Relaxed structures: Cmce Ga(100) on P-3m1 CaI2(0001)

1 cell of Ga(100) on 2 of CaI2(0001), with [001] along [11-20]; the film is strained by +2.4% and −0.2% in the plane and −1.1% along its normal. The learned potential PET-MAD placed the film on the substrate, for up to three pairs of terminations. DFT then relaxed up to 6 Å on each side of the interface, with the rest of the substrate held and the rest of the film rigid, and the same atoms of each slab alone.

The interface (Ca6Ga24I12), relaxed in r2SCAN+rVV10:
42
Lattice="4.4726 0 0 0 7.7468 0 0 0 46.08" pbc="T T F"
I 2.234 1.289 7.12
I 4.471 5.162 7.12
Ca 2.233 3.868 8.886
Ca 4.469 7.742 8.886
I 4.472 2.583 10.663
I 2.236 6.456 10.663
I 2.236 1.291 14.127
I 0 5.165 14.127
Ca 0 0 15.907
Ca 2.236 3.873 15.907
I 0 2.582 17.686
I 2.236 6.456 17.686
I 2.215 1.281 21.06
I 4.452 5.154 21.063
Ca 2.214 3.862 22.824
Ca 4.45 7.737 22.822
I 4.45 2.57 24.593
I 2.213 6.444 24.589
Ga 2.005 1.304 27.889
Ga 2.355 3.841 27.889
Ga 0.121 5.17 27.887
Ga 4.242 7.707 27.892
Ga 0.408 1.397 30.166
Ga 3.935 3.743 30.164
Ga 1.698 5.27 30.166
Ga 2.644 7.616 30.166
Ga 1.819 1.367 32.405
Ga 2.521 3.773 32.402
Ga 0.286 5.24 32.405
Ga 4.055 7.645 32.403
Ga 0.287 1.361 34.627
Ga 4.054 3.774 34.622
Ga 1.818 5.237 34.632
Ga 2.523 7.651 34.627
Ga 1.752 1.393 36.833
Ga 2.594 3.747 36.826
Ga 0.357 5.263 36.833
Ga 3.988 7.613 36.822
Ga 0.117 1.292 39.058
Ga 4.221 3.835 39.061
Ga 1.986 5.166 39.065
Ga 2.357 7.709 39.06

The strained slab of Cmce Ga(100) alone (Ga24), relaxed in r2SCAN+rVV10:
24
Lattice="4.4726 0 0 0 7.7468 0 0 0 25.6" pbc="T T F"
Ga 1.997 1.296 7.181
Ga 2.335 3.828 7.183
Ga 0.1 5.17 7.182
Ga 4.234 7.7 7.182
Ga 0.405 1.395 9.448
Ga 3.929 3.731 9.449
Ga 1.692 5.27 9.45
Ga 2.641 7.606 9.45
Ga 1.821 1.362 11.676
Ga 2.51 3.768 11.675
Ga 0.276 5.235 11.677
Ga 4.057 7.64 11.674
Ga 0.282 1.356 13.886
Ga 4.049 3.769 13.88
Ga 1.813 5.233 13.89
Ga 2.518 7.646 13.885
Ga 1.748 1.389 16.091
Ga 2.59 3.742 16.084
Ga 0.352 5.258 16.091
Ga 3.983 7.608 16.08
Ga 0.112 1.288 18.316
Ga 4.216 3.831 18.32
Ga 1.981 5.162 18.323
Ga 2.352 7.705 18.318
